Relaxed structures from a DFT study of one Mn atom on free-standing monolayer 1H-WS2 with one W vacancy

They can include metastable forms and reference structures, such as a clean host or a free molecule. Learned potentials proposed many of the starting structures, and made any amorphous part.

A slab (MnS54W26, net moment 3 μB), relaxed in r2SCAN+rVV10:
81
Lattice="14.2655 8.2362 0 -14.2655 8.2362 0 0 0 17" pbc="T T F"
S -0.001 1.901 6.885
S -1.592 4.586 6.944
S 1.589 4.586 6.944
S -4.757 4.553 6.96
S 4.755 4.553 6.96
S -9.51 7.287 6.966
S -6.343 7.299 6.967
S -3.174 7.309 6.964
S -0.001 7.319 6.959
S 3.172 7.309 6.964
S 6.341 7.299 6.967
S 9.508 7.287 6.967
S -11.107 10.033 6.953
S -7.929 10.04 6.964
S -4.758 10.047 6.969
S 4.756 10.047 6.969
S 7.927 10.04 6.964
S 11.104 10.033 6.954
S -1.586 10.053 6.972
S 1.584 10.053 6.972
S -6.342 12.787 6.969
S -3.17 12.793 6.975
S -0.001 12.798 6.99
S 3.168 12.793 6.975
S 6.34 12.787 6.969
S -1.541 15.558 7.035
S 1.538 15.558 7.035
W -1.574 2.746 8.484
W 1.571 2.746 8.483
W -6.339 5.467 8.529
W -3.174 5.476 8.523
W -0.001 5.483 8.512
W 3.171 5.476 8.522
W 6.336 5.467 8.529
W -11.093 8.199 8.525
W -7.93 8.213 8.531
W -4.759 8.216 8.53
W -1.588 8.22 8.53
W 1.585 8.22 8.53
W 4.757 8.216 8.531
W 7.928 8.213 8.531
W 11.09 8.199 8.526
W -9.52 10.956 8.521
W -6.347 10.957 8.531
W -3.175 10.959 8.537
W -0.001 10.959 8.543
W 3.172 10.96 8.537
W 6.345 10.957 8.531
W 9.517 10.956 8.521
W -4.759 13.7 8.537
W 4.757 13.7 8.537
W -1.596 13.695 8.555
W 1.594 13.695 8.555
Mn -0.002 16.326 8.612
S -0.001 1.764 9.993
S 3.14 1.812 10.069
S -4.75 4.549 10.087
S 4.748 4.549 10.087
S -1.581 4.557 10.072
S 1.579 4.557 10.072
S -9.512 7.296 10.1
S -6.343 7.297 10.093
S -3.172 7.3 10.092
S -0.001 7.301 10.089
S 3.17 7.3 10.092
S 6.34 7.297 10.093
S 9.51 7.296 10.1
S -7.938 10.044 10.091
S -4.763 10.042 10.097
S -1.59 10.041 10.101
S 1.588 10.042 10.101
S 4.761 10.043 10.097
S 7.936 10.044 10.091
S 11.123 10.049 10.069
S -6.35 12.786 10.096
S -3.185 12.781 10.11
S -0.001 12.781 10.115
S 3.182 12.781 10.11
S 6.347 12.786 10.096
S -1.566 15.534 10.088
S 1.564 15.534 10.088

A slab (MnS54W26, net moment 3 μB), relaxed in r2SCAN+rVV10:
81
Lattice="14.2655 8.2362 0 -14.2655 8.2362 0 0 0 17" pbc="T T F"
S 3.154 1.82 6.94
S -3.206 1.85 6.924
S -7.922 4.573 6.935
S -4.761 4.588 6.937
S -1.589 4.567 6.928
S 1.567 4.558 6.934
S 4.747 4.57 6.938
S 7.925 4.582 6.939
S -9.496 7.312 6.932
S -6.336 7.329 6.936
S -3.17 7.325 6.936
S -0.006 7.317 6.939
S 3.161 7.31 6.939
S 6.336 7.318 6.936
S 9.514 7.328 6.928
S -7.927 10.07 6.936
S -4.751 10.078 6.939
S -1.585 10.075 6.938
S 1.58 10.065 6.936
S 4.749 10.058 6.936
S 7.911 10.064 6.937
S -3.165 12.835 6.934
S 0 12.83 6.94
S 3.184 12.803 6.932
S -0.024 1.724 7.012
S -12.682 7.321 6.974
S 12.76 7.393 7.012
W -1.647 2.747 8.5
W 1.563 2.736 8.5
W -4.774 2.755 8.5
W -9.501 5.485 8.5
W -6.343 5.498 8.5
W -3.167 5.494 8.5
W -0.009 5.479 8.5
W 3.157 5.476 8.5
W 6.334 5.491 8.5
W 9.515 5.503 8.5
Mn -14.165 8.177 8.5
W -11.076 8.215 8.5
W -7.921 8.241 8.5
W -4.751 8.244 8.5
W -1.589 8.24 8.5
W 1.579 8.234 8.5
W 4.75 8.227 8.5
W 7.923 8.231 8.5
W 11.062 8.287 8.5
W -9.518 10.975 8.5
W -6.342 10.986 8.5
W -3.165 10.999 8.5
W 0.001 10.99 8.5
W 3.167 10.974 8.5
W 6.332 10.979 8.5
W -1.589 13.749 8.5
W 1.612 13.719 8.5
S -0.024 1.724 9.988
S -12.682 7.321 10.025
S 12.76 7.393 9.987
S 3.154 1.82 10.059
S -3.206 1.85 10.076
S -7.922 4.573 10.065
S -4.761 4.588 10.063
S -1.589 4.567 10.072
S 1.567 4.558 10.066
S 4.747 4.57 10.062
S 7.925 4.582 10.061
S -9.496 7.312 10.068
S -6.336 7.329 10.064
S -3.17 7.325 10.065
S -0.006 7.317 10.061
S 3.161 7.31 10.062
S 6.336 7.318 10.065
S 9.514 7.328 10.072
S -7.927 10.07 10.064
S -4.751 10.078 10.062
S -1.585 10.075 10.062
S 1.58 10.065 10.064
S 4.749 10.058 10.064
S 7.911 10.064 10.063
S -3.165 12.835 10.066
S 0 12.83 10.06
S 3.184 12.803 10.068
